Relaxed surfaces of SrLaPd (Cmcm)

Miller indices refer to the conventional cell with roughly a = 4.1 Å, b = 23.2 Å, c = 4.4 Å. A slab's termination, or an adsorbate's site, needn't be the most stable one. Unless it was free, the lattice is the bulk crystal's, which may come from another functional.

A (010) slab (2 La, 2 Pd and 2 Sr atoms), relaxed in RPBE:
6
Lattice="4.1334 0 0 0 4.4867 0 0 0 24.3819" pbc="T T F"
Sr 0 1.122 7.889
La 2.067 3.365 10.667
Pd 0 1.122 11.169
Pd 0 3.365 13.213
La 2.067 1.122 13.715
Sr 0 3.365 16.493

A (010) slab with H added as an adsorbate (1 H, 4 La, 4 Pd and 4 Sr atoms), relaxed in RPBE with the first 6 atoms held:
13
Lattice="4.1334 4.4867 0 -4.1334 4.4867 0 0 0 24.3819" pbc="T T F"
Sr 0 1.122 6.639
Sr 0 5.608 6.639
La -2.067 3.365 9.417
La 2.067 3.365 9.417
Pd 0 1.122 9.919
Pd 0 5.608 9.919
Pd -0.009 3.373 11.971
Pd 0.009 7.859 11.971
La 2.067 5.609 12.436
La -2.067 5.63 12.558
H -2.067 5.136 15.009
Sr -0.069 3.527 15.21
Sr 0.069 8.013 15.21

A (010) slab with H added as an adsorbate (1 H, 4 La, 4 Pd and 4 Sr atoms), relaxed in RPBE with the first 6 atoms held:
13
Lattice="4.1334 4.4867 0 -4.1334 4.4867 0 0 0 24.3819" pbc="T T F"
Sr 0 1.122 6.639
Sr 0 5.608 6.639
La -2.067 3.365 9.417
La 2.067 3.365 9.417
Pd 0 1.122 9.919
Pd 0 5.608 9.919
Pd 0 3.365 11.981
Pd 0 7.852 11.981
La 2.067 5.608 12.435
La -2.067 5.608 12.558
H -2.067 5.608 15.071
Sr 0 3.365 15.205
Sr 0 7.852 15.205

A (010) slab with CO added as an adsorbate (1 C, 4 La, 1 O, 4 Pd and 4 Sr atoms), relaxed in RPBE with the first 6 atoms held:
14
Lattice="4.1334 4.4867 0 -4.1334 4.4867 0 0 0 24.3819" pbc="T T F"
Sr 0 1.122 6.639
Sr 0 5.608 6.639
La -2.067 3.365 9.417
La 2.067 3.365 9.417
Pd 0 1.122 9.919
Pd 0 5.608 9.919
Pd -0.029 3.357 11.817
Pd -0.015 7.882 11.888
La 2.019 5.61 12.438
La -2.039 5.592 12.763
C -1.526 5.407 15.242
O -2.183 6.584 15.22
Sr -0.016 3.46 15.309
Sr 0.064 7.688 15.329
